Relaxed surfaces of Ga4Al2O9 (C2/m)

Miller indices refer to the conventional cell with roughly a = 36.5 Å, b = 3.0 Å, c = 5.7 Å, beta = 103.6°. A slab's termination, or an adsorbate's site, needn't be the most stable one. Unless it was free, the lattice is the bulk crystal's, which may come from another functional.

A (100) slab (4 Al, 8 Ga and 18 O atoms), relaxed in r2SCAN:
30
Lattice="3.0032 0 0 0 5.7389 0 0 0 29.8221" pbc="T T F"
O 0 3.039 7.024
O 0 5.521 6.999
Ga 1.502 4.284 7.299
Ga 0 1.405 7.886
O 1.502 1.383 8.95
O 1.502 4.309 9.217
Al 0 4.28 10.152
Ga 1.502 1.495 10.893
O 0 2.718 10.957
O 0 0.075 11.075
O 1.502 1.313 12.91
O 1.502 4.41 13.047
Ga 0 5.638 13.09
Al 1.502 2.843 13.853
O 0 2.794 14.784
O 0 0.028 15.038
Al 1.502 5.718 15.969
Ga 0 2.923 16.732
O 1.502 4.151 16.775
O 1.502 1.509 16.913
O 0 2.748 18.747
O 0 0.104 18.865
Ga 1.502 1.328 18.929
Al 0 4.281 19.67
O 1.502 4.252 20.605
O 1.502 1.439 20.872
Ga 0 1.418 21.936
Ga 1.502 4.277 22.523
O 0 3.04 22.823
O 0 5.522 22.798

A (100) slab with H added as an adsorbate (8 Al, 16 Ga, 1 H and 36 O atoms, net moment 0.3 μB), relaxed in r2SCAN with the first 46 atoms held:
61
Lattice="-6.0064 0 0 -3.0032 -5.7389 0 0 0 29.8221" pbc="T T F"
O -6.006 -0.218 5.749
O -3.003 -0.218 5.749
O -6.006 -2.699 5.774
O -3.003 -2.699 5.774
Ga -4.505 -1.455 6.049
Ga -1.502 -1.455 6.049
Ga -6.006 -4.334 6.636
Ga -3.003 -4.334 6.636
O -7.508 -4.356 7.7
O -4.505 -4.356 7.7
O -4.505 -1.43 7.967
O -1.502 -1.43 7.967
Al -6.006 -1.459 8.902
Al -3.003 -1.459 8.902
Ga -7.508 -4.244 9.643
Ga -4.505 -4.244 9.643
O -6.006 -3.021 9.707
O -3.003 -3.021 9.707
O -6.006 -5.664 9.825
O -3.003 -5.664 9.825
O -7.508 -4.426 11.66
O -4.505 -4.426 11.66
O -4.505 -1.329 11.797
O -1.502 -1.329 11.797
Ga -6.006 -0.101 11.84
Ga -3.003 -0.101 11.84
Al -7.508 -2.896 12.603
Al -4.505 -2.896 12.603
O -6.006 -2.945 13.534
O -3.003 -2.945 13.534
O -6.006 -5.71 13.788
O -3.003 -5.71 13.788
Al -4.505 -0.021 14.719
Al -1.502 -0.021 14.719
Ga -6.006 -2.816 15.482
Ga -3.003 -2.816 15.482
O -4.505 -1.588 15.525
O -1.502 -1.588 15.525
O -7.508 -4.23 15.663
O -4.505 -4.23 15.663
O -6.006 -2.991 17.497
O -3.003 -2.991 17.497
O -6.006 -5.635 17.615
O -3.003 -5.635 17.615
Ga -7.508 -4.411 17.679
Ga -4.505 -4.411 17.679
Al -6.006 -1.467 18.423
Al -3.003 -1.453 18.427
O -4.504 -1.486 19.393
O -1.502 -1.485 19.393
O -7.486 -4.274 19.615
O -4.527 -4.273 19.615
Ga -3.003 -4.387 20.593
Ga -6.007 -4.31 20.742
Ga -4.562 -1.387 21.332
Ga -1.444 -1.387 21.331
O -6.006 -2.673 21.636
O -3.003 -0.262 21.571
O -6.006 -0.147 21.633
O -3.005 -2.833 21.742
H -3.004 -3.098 22.68
